Relaxed structures: In0.125Ga0.875As0.375Sb0.625/GaAs0.3125Sb0.6875 on InP(001)

Each layer is strained to the substrate's lattice, and an alloy is one quasirandom cell.

A superlattice of the two layers (As16Ga44In4Sb32), relaxed in r2SCAN:
96
Lattice="8.3226 0 0 0 8.3226 0 0 0 36.3858" pbc="T T T"
Ga 0.044 4.168 0.624
Ga 0.064 0.002 0.743
In 4.142 4.267 0.664
In 4.083 8.249 0.822
Sb 6.345 4.171 2.301
As 1.962 8.315 2.317
Sb 1.993 4.169 2.351
Sb 6.342 8.315 2.38
Ga 2.043 1.959 3.79
Ga 2.022 6.362 3.787
Ga 6.263 2.103 3.903
Ga 6.29 6.219 3.906
Sb 4.119 2.049 5.406
Sb 0.037 6.272 5.443
Sb 4.12 6.271 5.359
Sb 0.031 2.051 5.452
Ga 0.121 4.177 6.944
Ga 4.042 4.184 6.929
Ga 0.001 8.305 7.042
Ga 4.159 8.295 7.026
As 2.069 4.197 8.406
Sb 6.255 4.185 8.385
As 2.065 8.296 8.401
As 6.257 8.276 8.399
Ga 2.042 2.084 9.694
Ga 6.287 1.964 9.774
Ga 2.054 6.253 9.843
Ga 6.277 6.336 9.927
Sb 4.139 2.05 11.189
As 4.139 6.293 11.172
As 0.031 6.276 11.349
Sb 0.03 2.058 11.363
In 4.187 4.268 12.781
Ga 8.316 4.272 12.8
Ga 0.104 8.223 12.886
In 4.041 8.236 12.896
Sb 2.007 4.181 14.443
Sb 6.322 8.285 14.44
Sb 6.328 4.197 14.504
As 1.977 8.274 14.474
Ga 2.027 1.974 15.885
Ga 2.046 6.319 15.944
Ga 6.271 2.043 16
Ga 6.255 6.278 16.069
Sb 4.114 2.024 17.487
Sb 4.113 6.284 17.548
Sb 0.027 2.027 17.569
Sb 0.032 6.288 17.574
Ga 4.131 4.137 19.026
Ga 0.023 4.17 19.04
Ga 4.061 0.01 19.185
Ga 0.083 8.303 19.204
Sb 2.071 4.158 20.611
Sb 6.247 4.172 20.572
As 2.066 8.303 20.652
Sb 6.241 8.315 20.676
Ga 2 1.989 22.066
Ga 2.077 6.308 22.125
Ga 6.346 2.119 22.164
Ga 6.238 6.207 22.223
As 0.028 6.235 23.549
As 0.043 2.087 23.562
Sb 4.141 2.087 23.562
As 4.127 6.226 23.552
Ga 0.007 8.316 24.902
Ga 0.095 4.171 24.969
Ga 4.059 4.253 25.037
Ga 4.16 8.219 24.965
As 2.068 4.184 26.47
Sb 6.247 4.18 26.498
Sb 2.073 8.309 26.491
Sb 6.253 8.303 26.485
Ga 2.09 2.193 27.927
Ga 6.228 2.066 28.042
Ga 2.079 6.138 27.956
Ga 6.245 6.256 28.074
Sb 0.035 2.088 29.541
Sb 4.121 2.09 29.587
Sb 0.04 6.239 29.55
Sb 4.125 6.234 29.599
Ga 8.309 4.174 31.085
Ga 0.126 8.312 31.111
Ga 4.036 0.005 31.192
Ga 4.175 4.157 31.176
As 2.032 8.309 32.65
Sb 6.29 8.315 32.594
Sb 2.033 4.171 32.66
Sb 6.292 4.177 32.711
Ga 1.953 1.984 34.088
Ga 6.408 2.037 34.192
Ga 2.036 6.335 34.153
Ga 6.291 6.296 34.253
Sb 4.149 2.04 35.48
As 4.134 6.316 35.471
As 0.052 2.041 35.672
As 0.035 6.29 35.669
